Relaxed surfaces of YPt2Be2 (I4/mmm)

Miller indices refer to the conventional cell with roughly a = 4.0 Å, c = 9.2 Å. A slab's termination, or an adsorbate's site, needn't be the most stable one. Unless it was free, the lattice is the bulk crystal's, which may come from another functional.

A (001) slab (6 Be, 6 Pt and 3 Y atoms), relaxed in LDA with the first 5 atoms held:
15
Lattice="3.9203 0 0 0 3.9203 0 0 0 28.1873" pbc="T T F"
Y 1.96 1.96 12.333
Be 0 0 13.495
Pt 1.96 0 14.675
Pt 0 1.96 14.675
Be 1.96 1.96 15.854
Y 0 0 7.801
Be 1.96 1.96 8.741
Pt 1.96 0 9.965
Pt 0 1.96 9.965
Be 0 0 11.184
Y 0 0 16.996
Be 1.96 1.96 18.252
Pt 1.96 0 19.364
Pt 0 1.96 19.364
Be 0 0 20.338

A (103) slab (12 Be, 12 Pt and 6 Y atoms), relaxed in LDA:
30
Lattice="3.9203 0 0 -1.9601 7.5173 0 0 0 28.7321" pbc="T T F"
Pt 1.96 1.565 7.879
Be 0 6.821 8.006
Y 1.96 4.354 8.371
Be 0 2.19 8.577
Pt 1.96 7.36 8.791
Pt 0 5.85 10.065
Be 0 3.6 10.41
Y 1.96 1.342 10.667
Be 1.96 6.619 10.978
Pt 1.96 4.346 11.323
Pt 0 2.829 12.546
Be 0 0.558 12.832
Y 0 5.843 13.124
Be 1.96 3.565 13.474
Pt 1.96 1.303 13.751
Pt 1.96 7.3 14.981
Be 1.96 5.038 15.259
Y 0 2.76 15.608
Be 1.96 0.527 15.9
Pt 0 5.774 16.187
Pt 1.96 4.256 17.409
Be 1.96 1.984 17.754
Y 1.96 7.26 18.065
Be 0 5.003 18.322
Pt 0 2.753 18.667
Pt 1.96 1.243 19.941
Be 0 6.413 20.155
Y 1.96 4.249 20.361
Be 0 1.782 20.726
Pt 1.96 7.038 20.853

A (112) slab (12 Be, 12 Pt and 6 Y atoms), relaxed in LDA:
30
Lattice="5.442 0 0 0 5.5441 0 0 0 28.4109" pbc="T T F"
Be 3.188 0 7.69
Y 4.231 2.772 8.237
Pt 1.609 1.395 8.281
Pt 1.609 4.149 8.281
Be 5.291 0 8.733
Be 1.667 2.772 10.038
Y 2.646 0 10.586
Pt 5.332 1.382 10.596
Pt 5.332 4.163 10.596
Be 3.644 2.772 11.246
Be 0.206 0 12.41
Pt 3.944 1.382 13.025
Y 1.206 2.772 12.994
Pt 3.944 4.162 13.025
Be 2.206 0 13.596
Be 4.236 2.772 14.815
Y 5.236 0 15.417
Pt 2.498 1.39 15.386
Pt 2.498 4.154 15.386
Be 0.793 2.772 16.001
Be 2.798 0 17.165
Pt 1.109 1.39 17.815
Y 3.796 2.772 17.825
Pt 1.109 4.154 17.815
Be 4.775 0 18.373
Be 1.151 2.772 19.678
Pt 4.832 1.377 20.13
Pt 4.832 4.167 20.13
Y 2.211 0 20.174
Be 3.254 2.772 20.721

A (116) slab (16 Be, 16 Pt and 8 Y atoms), relaxed in LDA:
40
Lattice="5.5441 0 0 0 9.5441 0 0 0 25.5169" pbc="T T F"
Be 0 3.164 7.849
Pt 1.421 4.827 8.113
Pt 4.123 4.827 8.113
Y 0 9.449 8.233
Be 0 6.454 8.388
Be 2.772 0.452 9.064
Pt 1.41 2.213 9.251
Pt 4.134 2.213 9.251
Y 2.772 7.03 9.385
Be 2.772 4.016 9.689
Be 0 7.58 10.38
Y 0 4.59 10.623
Pt 1.397 9.357 10.753
Pt 4.147 9.357 10.753
Be 0 1.622 10.968
Be 2.772 5.146 11.723
Y 2.772 2.187 12.074
Pt 1.391 6.937 12.083
Pt 4.153 6.937 12.083
Be 2.772 8.721 12.497
Be 0 2.769 13.02
Pt 1.381 4.552 13.433
Pt 4.163 4.552 13.433
Y 0 9.302 13.443
Be 0 6.343 13.794
Be 2.772 0.323 14.549
Pt 1.375 2.132 14.764
Pt 4.169 2.132 14.764
Y 2.772 6.899 14.894
Be 2.772 3.909 15.137
Be 0 7.473 15.828
Y 0 4.459 16.132
Pt 1.362 9.276 16.265
Pt 4.182 9.276 16.265
Be 0 1.493 16.453
Be 2.772 5.035 17.129
Y 2.772 2.04 17.284
Pt 1.351 6.662 17.403
Pt 4.194 6.662 17.403
Be 2.772 8.325 17.668
